Relaxed structures from a DFT study of the reaction O-H* + SiCl4 → O-SiCl3* + HCl (first ligand exchange) on amorphous SiO2 with 4.1 OH per nm²

They can include metastable forms and reference structures, such as a clean host or a free molecule. Learned potentials proposed many of the starting structures, and made any amorphous part.

A slab (Cl4H12O60Si30), relaxed in r2SCAN+rVV10 with the first 34 atoms held:
106
Lattice="12.0481 0 0 -0.1842 12.0409 0 0 0 27.5" pbc="T T F"
H 6.495 8.504 6
H 1.397 2.37 6.221
H 5.891 4.253 6.189
H 11.44 11.547 6.235
O 0.269 11.591 6.618
O 0.771 2.226 6.933
O 8.161 3.645 7.092
H 10.633 4.226 7.212
Si 6.606 3.958 7.436
Si 6.571 8.685 7.449
Si 0.771 0.764 7.654
O 7.192 10.182 7.743
H 2.94 4.14 7.884
Si 9.444 3.98 8.027
O 5.941 2.668 8.148
O 7.549 7.546 8.092
O 5.076 8.57 8.086
O 2.237 0.405 8.21
O 6.488 5.182 8.481
O 9.145 0.083 8.704
O 11.695 0.874 8.784
O 9.067 5.368 8.81
O 3.884 10.753 8.875
O 9.703 2.679 8.951
Si 7.654 6.183 8.968
Si 7.948 10.878 9
Si 3.326 0.06 9.347
Si 10.2 1.178 9.301
Si 4.285 9.267 9.312
O 8.806 9.659 9.647
O 2.968 8.441 9.835
O 6.863 11.426 10.101
O 5.329 9.28 10.562
O 2.308 11.819 10.685
Si 3.011 4.291 9.33
O 3.005 5.887 9.465
O 4.472 1.164 9.661
Si 5.366 2.515 9.67
O 4.381 3.746 9.989
O 1.801 3.583 10.147
O 7.319 6.418 10.536
Si 2.847 7.021 10.571
O 6.529 2.629 10.81
O 10.348 1.088 10.902
Si 9.196 9.47 11.215
O 1.398 6.802 11.27
O 10.686 9.985 11.489
O 11.73 3.261 11.56
O 4.129 7.029 11.579
Si 1.297 3.307 11.664
O 8.995 7.958 11.718
Si 7.107 11.49 11.705
O 9.048 3.176 11.778
Si 10.452 2.348 11.924
Si 4.956 8.403 11.911
O 7.962 0.862 12.034
Si 7.612 2.436 12.007
Si 7.649 7.082 11.966
Si 2.011 0.284 12.141
O 8.182 10.363 12.104
O 1.958 1.918 12.218
O 0.332 11.79 12.357
O 6.401 7.996 12.491
O 1.684 4.582 12.622
Si 1.168 6.128 12.732
O 5.864 11.325 12.728
O 3.965 9.261 12.849
Si 11.439 10.568 12.794
O 7.925 6.047 13.172
O 11.704 6.15 13.336
O 0.258 9.315 13.333
O 2.757 11.622 13.272
O 10.717 1.806 13.415
O 7.137 2.763 13.519
O 1.961 7.165 13.712
O 10.38 11.203 13.865
Si 3.366 10.277 13.959
Si 1.176 8.453 14.36
Si 5.946 11.286 14.38
Si 10.293 0.659 14.475
H 8.008 10.415 14.514
Cl 4.451 4.427 14.568
Si 8.225 6.464 14.729
O 9.692 7.184 14.75
O 8.737 0.922 14.804
Si 11.188 6.613 14.827
O 6.216 0.742 14.948
Si 7.387 1.85 14.867
O 2.288 9.489 14.887
O 7.123 10.269 14.868
O 4.567 10.684 14.94
H 7.014 8.342 15.139
O 7.097 7.403 15.366
O 0.136 7.773 15.406
Cl 1.627 3.022 15.613
O 8.341 5.117 15.637
O 11.207 0.747 15.806
O 11.12 5.324 15.826
H 11.901 4.769 15.933
H 9.25 4.944 15.933
H 7.555 3.705 16.053
O 7.358 2.754 16.18
Si 3.274 4.103 16.171
H 10.923 1.316 16.523
Cl 2.616 5.868 16.916
Cl 4.267 3.075 17.582

A slab (Cl4H12O60Si30), relaxed in r2SCAN+rVV10 with the first 34 atoms held:
106
Lattice="12.0481 0 0 -0.1842 12.0409 0 0 0 27.5" pbc="T T F"
H 6.495 8.504 6
H 1.397 2.37 6.221
H 5.891 4.253 6.189
H 11.44 11.547 6.235
O 0.269 11.591 6.618
O 0.771 2.226 6.933
O 8.161 3.645 7.092
H 10.633 4.226 7.212
Si 6.606 3.958 7.436
Si 6.571 8.685 7.449
Si 0.771 0.764 7.654
O 7.192 10.182 7.743
H 2.94 4.14 7.884
Si 9.444 3.98 8.027
O 5.941 2.668 8.148
O 7.549 7.546 8.092
O 5.076 8.57 8.086
O 2.237 0.405 8.21
O 6.488 5.182 8.481
O 9.145 0.083 8.704
O 11.695 0.874 8.784
O 9.067 5.368 8.81
O 3.884 10.753 8.875
O 9.703 2.679 8.951
Si 7.654 6.183 8.968
Si 7.948 10.878 9
Si 3.326 0.06 9.347
Si 10.2 1.178 9.301
Si 4.285 9.267 9.312
O 8.806 9.659 9.647
O 2.968 8.441 9.835
O 6.863 11.426 10.101
O 5.329 9.28 10.562
O 2.308 11.819 10.685
Si 3.015 4.292 9.329
O 3.006 5.888 9.463
O 4.471 1.165 9.661
Si 5.366 2.515 9.67
O 4.385 3.748 9.989
O 1.806 3.58 10.145
O 7.318 6.418 10.536
Si 2.846 7.021 10.571
O 6.528 2.626 10.813
O 10.353 1.093 10.902
Si 9.193 9.47 11.216
O 1.397 6.8 11.269
O 11.73 3.274 11.548
O 10.681 9.992 11.497
O 4.129 7.029 11.578
Si 1.298 3.308 11.661
O 8.996 7.958 11.717
Si 7.106 11.491 11.705
O 9.046 3.181 11.773
Si 10.454 2.361 11.913
Si 4.957 8.401 11.911
O 7.97 0.861 12.027
Si 7.614 2.433 12.007
Si 7.65 7.08 11.967
Si 2.009 0.283 12.141
O 8.176 10.359 12.105
O 1.951 1.917 12.217
O 0.331 11.788 12.363
O 6.402 7.995 12.491
O 1.69 4.581 12.619
Si 1.17 6.126 12.731
O 5.864 11.333 12.728
O 3.965 9.26 12.849
Si 11.434 10.57 12.803
O 7.929 6.044 13.17
O 11.709 6.141 13.34
O 0.247 9.315 13.343
O 2.756 11.621 13.271
O 10.725 1.825 13.404
O 7.147 2.752 13.523
O 1.962 7.167 13.708
O 10.38 11.211 13.881
Si 3.365 10.276 13.958
Si 1.174 8.45 14.36
Si 5.946 11.283 14.381
Si 10.307 0.688 14.466
H 8.002 10.406 14.491
Cl 4.499 4.513 14.577
Si 8.233 6.451 14.729
O 9.697 7.18 14.749
O 8.744 0.901 14.795
Si 11.192 6.603 14.832
Si 7.399 1.84 14.873
O 2.283 9.492 14.886
O 7.122 10.261 14.86
O 4.566 10.683 14.939
O 6.223 0.735 14.957
H 7.01 8.32 15.135
O 7.102 7.385 15.373
O 0.139 7.766 15.409
O 8.356 5.101 15.629
Cl 1.686 3.126 15.671
O 11.252 0.95 15.753
O 11.115 5.32 15.832
H 11.869 4.724 15.92
H 9.268 4.925 15.919
H 7.578 3.69 16.062
O 7.367 2.742 16.186
Si 3.335 4.216 16.197
H 11.101 0.455 16.559
Cl 2.694 5.993 16.925
Cl 4.341 3.207 17.615

A slab (Cl4H12O60Si30), relaxed in r2SCAN+rVV10 with the first 34 atoms held:
106
Lattice="12.0481 0 0 -0.1842 12.0409 0 0 0 27.5" pbc="T T F"
H 6.495 8.504 6
H 1.397 2.37 6.221
H 5.891 4.253 6.189
H 11.44 11.547 6.235
O 0.269 11.591 6.618
O 0.771 2.226 6.933
O 8.161 3.645 7.092
H 10.633 4.226 7.212
Si 6.606 3.958 7.436
Si 6.571 8.685 7.449
Si 0.771 0.764 7.654
O 7.192 10.182 7.743
H 2.94 4.14 7.884
Si 9.444 3.98 8.027
O 5.941 2.668 8.148
O 7.549 7.546 8.092
O 5.076 8.57 8.086
O 2.237 0.405 8.21
O 6.488 5.182 8.481
O 9.145 0.083 8.704
O 11.695 0.874 8.784
O 9.067 5.368 8.81
O 3.884 10.753 8.875
O 9.703 2.679 8.951
Si 7.654 6.183 8.968
Si 7.948 10.878 9
Si 3.326 0.06 9.347
Si 10.2 1.178 9.301
Si 4.285 9.267 9.312
O 8.806 9.659 9.647
O 2.968 8.441 9.835
O 6.863 11.426 10.101
O 5.329 9.28 10.562
O 2.308 11.819 10.685
Si 3.012 4.292 9.328
O 3.008 5.888 9.458
O 4.471 1.164 9.66
Si 5.365 2.515 9.668
O 4.38 3.744 9.989
O 1.799 3.584 10.141
O 7.324 6.419 10.537
Si 2.85 7.019 10.568
O 6.532 2.627 10.802
O 10.349 1.092 10.903
Si 9.195 9.476 11.217
O 1.403 6.79 11.269
O 10.679 10.003 11.508
O 11.727 3.269 11.556
O 4.133 7.026 11.573
Si 1.295 3.305 11.657
O 9.001 7.963 11.717
Si 7.103 11.492 11.705
O 9.042 3.176 11.786
Si 10.45 2.354 11.924
Si 4.961 8.398 11.908
O 7.956 0.865 12.037
Si 7.603 2.438 12.01
Si 7.657 7.082 11.967
Si 2.014 0.28 12.142
O 8.179 10.365 12.105
O 1.951 1.914 12.21
O 0.34 11.78 12.385
O 6.406 7.994 12.49
O 1.699 4.573 12.622
Si 1.181 6.12 12.733
O 5.861 11.319 12.726
O 3.962 9.253 12.843
Si 11.424 10.575 12.822
O 7.948 6.051 13.171
O 11.723 6.125 13.35
O 2.77 11.624 13.27
O 10.726 1.815 13.412
O 0.22 9.31 13.373
O 7.103 2.769 13.511
O 1.969 7.171 13.703
O 10.379 11.227 13.902
Si 3.373 10.272 13.953
Si 1.174 8.444 14.365
Si 5.951 11.279 14.379
Si 10.282 0.7 14.498
H 8.02 10.424 14.508
Si 8.25 6.452 14.731
O 8.727 0.976 14.801
Si 11.21 6.583 14.844
O 9.72 7.168 14.763
O 6.207 0.735 14.944
Si 7.356 1.869 14.868
O 2.282 9.495 14.879
O 7.136 10.273 14.864
O 4.575 10.666 14.937
H 7.045 8.333 15.143
Cl 1.861 3.172 15.401
O 7.127 7.395 15.372
O 0.166 7.737 15.426
O 8.358 5.096 15.625
O 11.128 5.294 15.838
O 11.09 0.902 15.879
H 11.856 4.667 15.9
H 9.263 4.912 15.927
H 11.904 0.418 16.039
H 7.521 3.711 16.065
O 7.25 2.778 16.174
Cl 2.142 0.177 16.767
Si 2.346 2.176 17.11
Cl 4.252 2.566 17.59
Cl 1.071 2.739 18.569

A slab (Cl4H12O60Si30), relaxed in r2SCAN+rVV10 with the first 34 atoms held:
106
Lattice="12.0481 0 0 -0.1842 12.0409 0 0 0 27.5" pbc="T T F"
H 6.495 8.504 6
H 1.397 2.37 6.221
H 5.891 4.253 6.189
H 11.44 11.547 6.236
O 0.269 11.59 6.618
O 0.771 2.226 6.933
O 8.161 3.645 7.092
H 10.634 4.226 7.212
Si 6.606 3.958 7.436
Si 6.571 8.685 7.449
Si 0.771 0.764 7.654
O 7.192 10.182 7.744
H 2.94 4.14 7.884
Si 9.444 3.98 8.027
O 5.941 2.668 8.148
O 7.549 7.546 8.092
O 5.076 8.57 8.086
O 2.237 0.405 8.21
O 6.488 5.182 8.481
O 9.145 0.083 8.704
O 11.695 0.874 8.784
O 9.067 5.368 8.81
O 3.884 10.753 8.875
O 9.703 2.679 8.951
Si 7.654 6.183 8.968
Si 7.948 10.878 9
Si 3.326 0.06 9.346
Si 10.2 1.178 9.301
Si 4.285 9.267 9.312
O 8.806 9.659 9.647
O 2.968 8.441 9.835
O 6.863 11.426 10.101
O 5.329 9.28 10.562
O 2.308 11.819 10.685
Si 3.014 4.293 9.329
O 3.008 5.888 9.462
O 4.471 1.165 9.661
Si 5.366 2.515 9.671
O 4.384 3.748 9.989
O 1.805 3.584 10.146
O 7.32 6.418 10.536
Si 2.848 7.021 10.571
O 6.527 2.627 10.813
O 10.352 1.093 10.902
Si 9.194 9.47 11.215
O 1.399 6.798 11.27
O 11.731 3.273 11.55
O 10.682 9.991 11.495
O 4.13 7.029 11.578
Si 1.299 3.309 11.662
O 8.997 7.958 11.717
Si 7.107 11.491 11.705
O 9.046 3.181 11.77
Si 10.453 2.361 11.914
Si 4.958 8.401 11.911
O 7.968 0.862 12.027
Si 7.615 2.434 12.007
Si 7.651 7.08 11.967
Si 2.009 0.284 12.14
O 8.178 10.361 12.104
O 1.953 1.918 12.216
O 0.329 11.791 12.362
O 6.403 7.995 12.492
O 1.689 4.581 12.623
Si 1.171 6.126 12.733
O 5.864 11.329 12.728
O 3.965 9.26 12.848
Si 11.435 10.57 12.8
O 7.93 6.045 13.17
O 11.709 6.144 13.341
O 0.252 9.316 13.339
O 2.756 11.622 13.271
O 10.721 1.825 13.406
O 7.151 2.754 13.524
O 1.963 7.168 13.709
O 10.379 11.207 13.879
Si 3.366 10.277 13.957
Si 1.176 8.452 14.359
Si 5.948 11.284 14.38
Si 10.307 0.684 14.465
H 8.007 10.417 14.51
Cl 4.495 4.465 14.576
Si 8.233 6.453 14.729
O 8.744 0.899 14.796
Si 11.192 6.606 14.833
O 9.697 7.181 14.75
Si 7.4 1.84 14.872
O 2.285 9.492 14.886
O 7.123 10.262 14.863
O 4.567 10.683 14.938
O 6.223 0.736 14.953
H 7.012 8.322 15.133
O 7.103 7.387 15.372
O 0.138 7.773 15.408
O 8.354 5.103 15.631
Cl 1.672 3.1 15.672
O 11.255 0.941 15.751
O 11.119 5.325 15.836
H 11.875 4.735 15.934
H 9.263 4.927 15.925
H 7.573 3.689 16.064
O 7.363 2.741 16.186
Si 3.324 4.186 16.193
H 11.173 0.375 16.52
Cl 2.689 5.973 16.905
Cl 4.321 3.186 17.624

A slab (H12O60Si29), relaxed in r2SCAN+rVV10 with the first 34 atoms held:
101
Lattice="12.0481 0 0 -0.1842 12.0409 0 0 0 27.5" pbc="T T F"
H 6.495 8.504 6
H 1.397 2.37 6.221
H 5.891 4.253 6.189
H 11.44 11.547 6.236
O 0.269 11.59 6.618
O 0.771 2.226 6.933
O 8.161 3.645 7.092
H 10.634 4.226 7.212
Si 6.606 3.958 7.436
Si 6.571 8.685 7.449
Si 0.771 0.764 7.654
O 7.192 10.182 7.744
H 2.94 4.14 7.884
Si 9.444 3.98 8.027
O 5.941 2.668 8.148
O 7.549 7.546 8.092
O 5.076 8.57 8.086
O 2.237 0.405 8.21
O 6.488 5.182 8.481
O 9.145 0.083 8.704
O 11.695 0.874 8.784
O 9.067 5.368 8.81
O 3.884 10.753 8.875
O 9.703 2.679 8.951
Si 7.654 6.183 8.968
Si 7.948 10.878 9
Si 3.326 0.06 9.346
Si 10.2 1.178 9.301
Si 4.285 9.267 9.312
O 8.806 9.659 9.647
O 2.968 8.441 9.835
O 6.863 11.426 10.101
O 5.329 9.28 10.562
O 2.308 11.819 10.685
Si 3.012 4.294 9.331
O 3.006 5.891 9.462
O 4.471 1.165 9.661
Si 5.366 2.516 9.67
O 4.383 3.747 9.987
O 1.805 3.594 10.161
O 7.319 6.419 10.535
Si 2.851 7.021 10.574
O 6.531 2.628 10.807
O 10.348 1.089 10.902
Si 9.201 9.471 11.213
O 1.41 6.788 11.287
O 10.692 9.983 11.491
O 11.73 3.266 11.561
O 4.137 7.028 11.575
Si 1.297 3.307 11.675
O 8.999 7.959 11.714
Si 7.11 11.489 11.704
O 9.047 3.174 11.782
Si 10.453 2.35 11.923
Si 4.96 8.402 11.91
O 7.959 0.864 12.038
Si 7.609 2.437 12.009
Si 7.652 7.084 11.964
Si 2.016 0.281 12.143
O 8.19 10.367 12.101
O 1.953 1.914 12.221
O 0.342 11.776 12.37
O 6.407 8.002 12.49
O 1.687 4.57 12.652
O 5.87 11.314 12.728
Si 1.18 6.121 12.753
O 3.964 9.257 12.846
Si 11.438 10.562 12.801
O 7.931 6.05 13.169
O 0.245 9.303 13.35
O 2.774 11.626 13.268
O 10.723 1.803 13.411
O 11.715 6.15 13.358
O 7.128 2.767 13.52
O 1.971 7.164 13.73
O 10.376 11.203 13.867
Si 3.377 10.28 13.956
Si 1.186 8.458 14.368
Si 5.959 11.279 14.379
Si 10.297 0.663 14.476
H 8.029 10.426 14.528
Si 8.236 6.472 14.721
O 9.703 7.191 14.734
O 8.745 0.942 14.81
Si 11.199 6.63 14.841
O 6.227 0.735 14.944
Si 7.385 1.856 14.868
O 2.29 9.503 14.885
O 7.14 10.268 14.867
O 4.582 10.673 14.938
H 7.035 8.355 15.133
O 7.116 7.416 15.364
O 0.159 7.773 15.43
O 8.354 5.122 15.626
O 11.212 0.74 15.806
O 11.132 5.358 15.868
H 7.546 3.709 16.05
H 9.244 4.977 15.981
O 7.337 2.763 16.179
H 11.926 5.097 16.339
H 10.942 1.335 16.507

A slab (Cl3H11O60Si30), relaxed in r2SCAN+rVV10 with the first 34 atoms held:
104
Lattice="12.0481 0 0 -0.1842 12.0409 0 0 0 27.5" pbc="T T F"
H 6.495 8.504 6
H 1.397 2.37 6.221
H 5.891 4.253 6.189
H 11.44 11.547 6.235
O 0.269 11.591 6.618
O 0.771 2.226 6.933
O 8.161 3.645 7.092
H 10.633 4.226 7.212
Si 6.606 3.958 7.436
Si 6.571 8.685 7.449
Si 0.771 0.764 7.654
O 7.192 10.182 7.743
H 2.94 4.14 7.884
Si 9.444 3.98 8.027
O 5.941 2.668 8.148
O 7.549 7.546 8.092
O 5.076 8.57 8.086
O 2.237 0.405 8.21
O 6.488 5.182 8.481
O 9.145 0.083 8.704
O 11.695 0.874 8.784
O 9.067 5.368 8.81
O 3.884 10.753 8.875
O 9.703 2.679 8.951
Si 7.654 6.183 8.968
Si 7.948 10.878 9
Si 3.326 0.06 9.347
Si 10.2 1.178 9.301
Si 4.285 9.267 9.312
O 8.806 9.659 9.647
O 2.968 8.441 9.835
O 6.863 11.426 10.101
O 5.329 9.28 10.562
O 2.308 11.819 10.685
Si 3.015 4.295 9.33
O 3.009 5.891 9.463
O 4.471 1.165 9.66
Si 5.366 2.515 9.67
O 4.384 3.747 9.988
O 1.805 3.592 10.152
O 7.321 6.419 10.536
Si 2.85 7.021 10.574
O 6.528 2.621 10.812
O 10.355 1.097 10.902
Si 9.198 9.471 11.214
O 1.406 6.79 11.282
O 10.688 9.992 11.492
O 11.732 3.281 11.558
O 4.134 7.03 11.578
Si 1.301 3.312 11.668
O 9.002 7.959 11.713
Si 7.11 11.491 11.705
O 9.042 3.183 11.772
Si 10.451 2.368 11.909
Si 4.961 8.403 11.912
O 7.971 0.862 12.036
Si 7.61 2.435 12.012
Si 7.655 7.082 11.966
Si 2.014 0.282 12.142
O 8.185 10.364 12.102
O 1.951 1.915 12.212
O 0.336 11.785 12.38
O 6.409 8 12.488
O 1.701 4.574 12.64
Si 1.181 6.121 12.748
O 5.869 11.324 12.728
O 3.968 9.263 12.847
Si 11.436 10.564 12.803
O 7.939 6.048 13.168
O 2.765 11.626 13.272
O 10.717 1.822 13.4
O 11.72 6.133 13.357
O 0.241 9.309 13.353
O 7.141 2.757 13.525
O 1.97 7.168 13.72
O 10.369 11.209 13.87
Si 3.372 10.278 13.959
Si 10.288 0.678 14.446
Si 1.178 8.451 14.369
Si 5.956 11.278 14.382
H 8.018 10.407 14.516
Si 8.239 6.46 14.728
O 9.703 7.193 14.745
O 8.754 0.935 14.824
Si 11.193 6.61 14.842
Si 7.388 1.855 14.882
O 2.287 9.496 14.883
O 7.131 10.258 14.862
O 4.574 10.681 14.94
O 6.235 0.73 14.951
H 7.028 8.335 15.143
O 7.108 7.395 15.365
O 0.149 7.764 15.421
Cl 1.307 2.904 15.518
O 8.361 5.107 15.623
O 11.209 0.836 15.768
H 11.837 4.714 15.926
H 9.266 4.949 15.943
O 11.103 5.336 15.854
H 7.556 3.704 16.074
O 7.324 2.761 16.189
Si 0.352 1.466 16.623
Cl 1.693 0.035 17.082
Cl 11.657 2.331 18.286

A slab (Cl3H11O60Si30), relaxed in r2SCAN+rVV10 with the first 34 atoms held:
104
Lattice="12.0481 0 0 -0.1842 12.0409 0 0 0 27.5" pbc="T T F"
H 6.495 8.504 6
H 1.397 2.37 6.221
H 5.891 4.253 6.189
H 11.44 11.547 6.235
O 0.269 11.591 6.618
O 0.771 2.226 6.933
O 8.161 3.645 7.092
H 10.633 4.226 7.212
Si 6.606 3.958 7.436
Si 6.571 8.685 7.449
Si 0.771 0.764 7.654
O 7.192 10.182 7.743
H 2.94 4.14 7.884
Si 9.444 3.98 8.027
O 5.941 2.668 8.148
O 7.549 7.546 8.092
O 5.076 8.57 8.086
O 2.237 0.405 8.21
O 6.488 5.182 8.481
O 9.145 0.083 8.704
O 11.695 0.874 8.784
O 9.067 5.368 8.81
O 3.884 10.753 8.875
O 9.703 2.679 8.951
Si 7.654 6.183 8.968
Si 7.948 10.878 9
Si 3.326 0.06 9.347
Si 10.2 1.178 9.301
Si 4.285 9.267 9.312
O 8.806 9.659 9.647
O 2.968 8.441 9.835
O 6.863 11.426 10.101
O 5.329 9.28 10.562
O 2.308 11.819 10.685
Si 3.006 4.291 9.332
O 2.989 5.886 9.476
O 4.472 1.166 9.663
Si 5.365 2.519 9.669
O 4.38 3.75 9.986
O 1.802 3.574 10.151
O 7.332 6.409 10.544
Si 2.842 7.025 10.58
O 6.53 2.646 10.808
O 10.359 1.089 10.901
Si 9.198 9.472 11.213
O 1.401 6.809 11.298
O 10.699 9.968 11.466
O 11.737 3.262 11.576
O 4.127 7.035 11.584
Si 1.304 3.304 11.672
O 9 7.961 11.727
Si 7.115 11.498 11.706
O 9.063 3.185 11.765
Si 10.459 2.345 11.925
Si 4.956 8.407 11.911
O 7.975 0.875 11.999
Si 7.626 2.445 11.99
Si 7.652 7.086 11.97
Si 2.012 0.283 12.139
O 8.188 10.37 12.099
O 1.963 1.916 12.227
O 0.332 11.786 12.34
O 6.405 8.005 12.479
O 1.701 4.577 12.629
O 5.876 11.364 12.743
Si 1.174 6.116 12.751
Si 11.462 10.543 12.766
O 3.977 9.268 12.858
O 7.914 6.08 13.21
O 11.7 6.137 13.342
O 0.301 9.298 13.289
O 2.752 11.621 13.272
O 10.707 1.794 13.417
O 7.18 2.763 13.515
O 1.962 7.14 13.751
O 10.406 11.156 13.846
Si 3.367 10.283 13.963
Si 1.182 8.451 14.358
Si 5.934 11.35 14.396
Si 10.318 0.61 14.452
O 8.734 0.802 14.726
Si 7.461 1.834 14.844
Si 8.142 6.575 14.753
Si 11.219 6.578 14.847
O 9.694 7.041 14.843
H 8.026 10.71 14.789
O 2.294 9.486 14.89
O 7.132 10.369 14.91
O 4.564 10.719 14.939
O 6.218 0.805 14.971
H 7.162 8.654 15.072
O 7.152 7.704 15.294
O 0.109 7.8 15.393
O 11.205 0.663 15.792
Cl 1.488 3.254 15.815
O 7.871 5.324 15.775
O 11.376 5.303 15.835
H 7.771 3.698 15.98
O 7.626 2.743 16.142
H 11.112 1.401 16.403
H 7.345 5.61 16.529
Si 0.199 4.423 16.844
Cl 10.953 3.242 17.883
Cl 1.215 5.596 18.135

A slab (Cl3H11O60Si30), relaxed in r2SCAN+rVV10 with the first 34 atoms held:
104
Lattice="12.0481 0 0 -0.1842 12.0409 0 0 0 27.5" pbc="T T F"
H 6.495 8.504 6
H 1.397 2.37 6.221
H 5.891 4.253 6.189
H 11.44 11.547 6.235
O 0.269 11.591 6.618
O 0.771 2.226 6.933
O 8.161 3.645 7.092
H 10.633 4.226 7.212
Si 6.606 3.958 7.436
Si 6.571 8.685 7.449
Si 0.771 0.764 7.654
O 7.192 10.182 7.743
H 2.94 4.14 7.884
Si 9.444 3.98 8.027
O 5.941 2.668 8.148
O 7.549 7.546 8.092
O 5.076 8.57 8.086
O 2.237 0.405 8.21
O 6.488 5.182 8.481
O 9.145 0.083 8.704
O 11.695 0.874 8.784
O 9.067 5.368 8.81
O 3.884 10.753 8.875
O 9.703 2.679 8.951
Si 7.654 6.183 8.968
Si 7.948 10.878 9
Si 3.326 0.06 9.347
Si 10.2 1.178 9.301
Si 4.285 9.267 9.312
O 8.806 9.659 9.647
O 2.968 8.441 9.835
O 6.863 11.426 10.101
O 5.329 9.28 10.562
O 2.308 11.819 10.685
Si 3.018 4.287 9.325
O 3.014 5.884 9.458
O 4.471 1.165 9.66
Si 5.364 2.515 9.665
O 4.388 3.749 9.989
O 1.814 3.556 10.129
O 7.328 6.411 10.54
Si 2.851 7.018 10.563
O 6.534 2.631 10.794
O 10.362 1.099 10.901
Si 9.177 9.492 11.221
O 1.401 6.784 11.254
O 10.653 10.033 11.509
O 11.756 3.272 11.554
O 4.127 7.031 11.577
O 9.061 3.203 11.713
Si 1.324 3.289 11.653
O 9.016 7.968 11.688
Si 7.091 11.508 11.713
Si 10.461 2.378 11.898
Si 4.971 8.392 11.916
O 7.975 0.877 12.021
Si 7.637 2.453 11.968
Si 7.689 7.082 11.96
Si 1.992 0.266 12.137
O 8.131 10.35 12.106
O 1.965 1.9 12.22
O 0.307 11.795 12.355
O 6.409 7.948 12.505
O 1.762 4.558 12.597
Si 1.181 6.082 12.702
O 5.839 11.406 12.741
Si 11.407 10.588 12.822
O 4.01 9.247 12.89
O 8.056 6.058 13.155
O 11.715 6.025 13.292
O 2.711 11.571 13.26
O 10.671 1.867 13.407
O 0.193 9.317 13.368
O 7.194 2.818 13.484
O 1.918 7.141 13.707
O 10.378 11.248 13.902
Si 3.332 10.248 13.971
Si 1.094 8.407 14.362
Si 5.875 11.415 14.397
Si 10.303 0.714 14.475
Cl 4.668 4.942 14.487
Si 8.398 6.534 14.68
O 8.724 0.912 14.801
Si 7.428 1.918 14.833
H 7.669 8.747 14.806
O 6.186 0.884 14.948
Si 11.437 6.202 14.909
O 8.412 8.122 14.853
O 2.246 9.431 14.875
O 7.071 10.456 14.944
O 4.502 10.777 14.94
H 7.947 10.86 14.956
O 9.857 6.03 15.139
O 0.039 7.654 15.359
O 7.305 5.769 15.646
O 11.228 0.844 15.79
O 0.075 5.004 15.761
Si 5.717 5.876 15.944
H 7.625 3.833 15.985
Cl 5.153 7.82 16.016
O 7.538 2.881 16.112
H 0.972 5.132 16.078
H 11.273 1.694 16.235
Cl 5.343 5 17.722

A slab (Cl3H11O60Si30), relaxed in r2SCAN+rVV10 with the first 34 atoms held:
104
Lattice="12.0481 0 0 -0.1842 12.0409 0 0 0 27.5" pbc="T T F"
H 6.495 8.504 6
H 1.397 2.37 6.221
H 5.891 4.253 6.189
H 11.44 11.547 6.236
O 0.269 11.59 6.618
O 0.771 2.226 6.933
O 8.161 3.645 7.092
H 10.634 4.226 7.212
Si 6.606 3.958 7.436
Si 6.571 8.685 7.449
Si 0.771 0.764 7.654
O 7.192 10.182 7.744
H 2.94 4.14 7.884
Si 9.444 3.98 8.027
O 5.941 2.668 8.148
O 7.549 7.546 8.092
O 5.076 8.57 8.086
O 2.237 0.405 8.21
O 6.488 5.182 8.481
O 9.145 0.083 8.704
O 11.695 0.874 8.784
O 9.067 5.368 8.81
O 3.884 10.753 8.875
O 9.703 2.679 8.951
Si 7.654 6.183 8.968
Si 7.948 10.878 9
Si 3.326 0.06 9.346
Si 10.2 1.178 9.301
Si 4.285 9.267 9.312
O 8.806 9.659 9.647
O 2.968 8.441 9.835
O 6.863 11.426 10.101
O 5.329 9.28 10.562
O 2.308 11.819 10.685
Si 3.015 4.295 9.329
O 3.011 5.891 9.461
O 4.471 1.164 9.66
Si 5.366 2.515 9.67
O 4.383 3.747 9.988
O 1.804 3.593 10.151
O 7.322 6.42 10.536
Si 2.851 7.021 10.573
O 6.527 2.622 10.812
O 10.354 1.097 10.902
Si 9.198 9.471 11.214
O 1.407 6.788 11.28
O 10.687 9.993 11.495
O 11.732 3.281 11.557
O 4.134 7.03 11.578
Si 1.301 3.312 11.667
O 9.002 7.959 11.714
Si 7.109 11.49 11.705
O 9.041 3.184 11.77
Si 10.451 2.37 11.908
Si 4.961 8.402 11.912
O 7.967 0.863 12.037
Si 7.609 2.436 12.011
Si 7.656 7.082 11.967
Si 2.013 0.282 12.141
O 8.186 10.365 12.102
O 1.951 1.915 12.21
O 0.335 11.786 12.38
O 6.408 7.999 12.489
O 1.703 4.573 12.639
Si 1.182 6.12 12.747
O 5.868 11.321 12.728
O 3.966 9.261 12.846
Si 11.434 10.566 12.805
O 7.94 6.048 13.169
O 2.763 11.625 13.272
O 10.715 1.825 13.4
O 11.721 6.131 13.357
O 0.237 9.31 13.358
O 7.141 2.76 13.525
O 1.97 7.17 13.717
O 10.369 11.214 13.873
Si 3.371 10.277 13.958
Si 10.286 0.683 14.447
Si 1.177 8.45 14.37
Si 5.954 11.277 14.381
H 8.023 10.421 14.542
Si 8.241 6.457 14.728
O 8.751 0.937 14.825
Si 11.198 6.602 14.845
O 9.707 7.184 14.75
O 6.231 0.73 14.947
Si 7.384 1.856 14.881
O 2.287 9.495 14.883
O 7.129 10.259 14.866
O 4.573 10.677 14.938
H 7.032 8.334 15.14
O 7.113 7.395 15.366
O 0.153 7.758 15.423
Cl 1.339 2.874 15.495
O 8.358 5.103 15.623
O 11.206 0.846 15.769
H 11.856 4.721 15.943
H 9.26 4.94 15.946
O 11.111 5.326 15.853
H 7.544 3.702 16.076
O 7.314 2.759 16.189
Si 0.357 1.47 16.616
Cl 1.67 0.023 17.108
Cl 11.671 2.38 18.261
